Relaxed structures: In0.125Ga0.875P/Al0.9375Ga0.0625P on GaP(110)

Each layer is strained to the substrate's lattice, and an alloy is one quasirandom cell.

A superlattice of the two layers (Al30Ga30In4P64), relaxed in r2SCAN:
128
Lattice="7.6863 0 0 0 10.87 0 0 0 31.1276" pbc="T T T"
In 0.004 0.021 0.966
Ga 3.842 0.002 1.001
P 1.919 4.067 0.964
P 5.764 4.065 1
Ga 3.842 5.428 0.989
Ga 7.684 5.433 0.996
P 2.014 9.423 0.996
P 5.676 9.437 0.974
P 3.844 1.35 2.947
Ga 1.939 2.746 2.915
P 3.85 6.776 2.928
P 7.678 6.8 2.921
Ga 5.749 8.133 2.917
P 0.001 1.431 3.028
Ga 5.747 2.743 2.962
Ga 1.936 8.132 2.956
P 1.931 4.177 4.762
P 5.749 4.093 4.893
Ga 3.86 5.468 4.865
Ga 7.666 5.467 4.865
P 1.921 9.495 4.891
P 5.764 9.461 4.859
Ga 3.86 10.839 4.873
Ga 7.668 10.841 4.865
P 7.593 1.341 6.746
P 3.935 1.258 6.84
In 1.943 2.75 6.806
Ga 5.744 2.736 6.825
P 0.002 6.78 6.837
P 3.843 6.756 6.829
Ga 1.937 8.128 6.827
Ga 5.751 8.123 6.817
P 5.766 4.063 8.793
Ga 3.861 5.454 8.812
Ga 7.67 5.458 8.805
P 2.015 9.414 8.796
P 5.681 9.391 8.8
Ga 3.864 10.838 8.808
In 7.679 10.863 8.835
P 1.922 4.143 8.882
P 3.846 1.351 10.738
P 7.676 6.803 10.741
Ga 5.748 2.749 10.767
Ga 1.945 2.754 10.773
P 3.859 6.771 10.769
Ga 1.941 8.125 10.761
Ga 5.751 8.127 10.759
P 0.004 1.442 10.874
P 1.931 4.164 12.634
P 5.759 4.084 12.711
Ga 3.863 5.466 12.711
Ga 7.67 5.464 12.677
P 1.923 9.506 12.683
P 5.768 9.483 12.675
Ga 3.86 10.849 12.668
Ga 7.674 10.854 12.716
P 3.936 1.263 14.634
Ga 5.765 2.713 14.636
P 0.002 6.793 14.633
Ga 1.921 8.163 14.629
Ga 5.768 8.159 14.636
P 7.593 1.264 14.673
In 1.921 2.723 14.67
P 3.844 6.803 14.65
P 5.764 4.076 16.575
Al 3.862 5.471 16.607
Al 7.668 5.47 16.6
P 1.922 9.503 16.581
P 5.765 9.468 16.611
Al 3.861 10.842 16.595
Al 7.669 10.84 16.619
P 1.922 4.166 16.718
P 0 1.359 18.531
P 3.843 1.355 18.52
Al 5.764 2.726 18.52
P 7.68 6.803 18.548
Al 1.922 8.159 18.528
Al 1.923 2.727 18.571
P 3.849 6.803 18.552
Al 5.764 8.158 18.564
Al 0.001 0.013 20.472
Al 3.841 0.014 20.472
P 1.922 4.076 20.503
P 5.764 4.074 20.464
Al 3.844 5.44 20.478
Al 7.685 5.44 20.477
P 1.921 9.516 20.466
P 5.764 9.526 20.484
P 0 1.365 22.404
P 3.842 1.362 22.414
Al 1.922 2.726 22.43
Al 5.763 2.728 22.407
P 0 6.795 22.413
P 3.842 6.796 22.409
Al 1.921 8.163 22.406
Ga 5.763 8.162 22.414
Al 3.843 0.006 24.35
Al 7.685 0.005 24.328
P 5.763 4.079 24.347
Al 3.844 5.448 24.348
P 1.92 9.512 24.345
P 1.921 4.084 24.357
Al 7.683 5.447 24.354
P 5.764 9.515 24.35
P 3.842 1.352 26.296
P 7.684 1.353 26.259
Al 1.92 2.72 26.283
Al 5.763 2.72 26.282
P 3.842 6.81 26.276
P 7.685 6.8 26.294
Al 1.918 8.168 26.289
Al 5.765 8.166 26.288
Al 3.842 0.003 28.242
Al 7.683 0.003 28.192
P 1.927 4.091 28.203
P 5.757 4.085 28.211
Al 3.844 5.444 28.197
Al 7.682 5.444 28.231
P 1.919 9.506 28.241
P 5.762 9.507 28.234
P 7.685 1.449 30.038
Al 1.94 2.749 30.136
P 3.842 1.357 30.183
Al 5.745 2.75 30.158
P 3.839 6.749 30.153
P 7.683 6.784 30.18
Al 1.935 8.127 30.167
Ga 5.743 8.124 30.157
